Relaxed crystal structures

BaCr2P2 (I4/mmm), relaxed in r2SCAN:
{"group": "I4/mmm", "cell": {"a": 4.018, "c": 12.736}, "sites": [["Ba", "2a", 0, 0, 0], ["Cr", "4d", 0, 0.5, 0.25], ["P", "4e", 0, 0, 0.353]]}
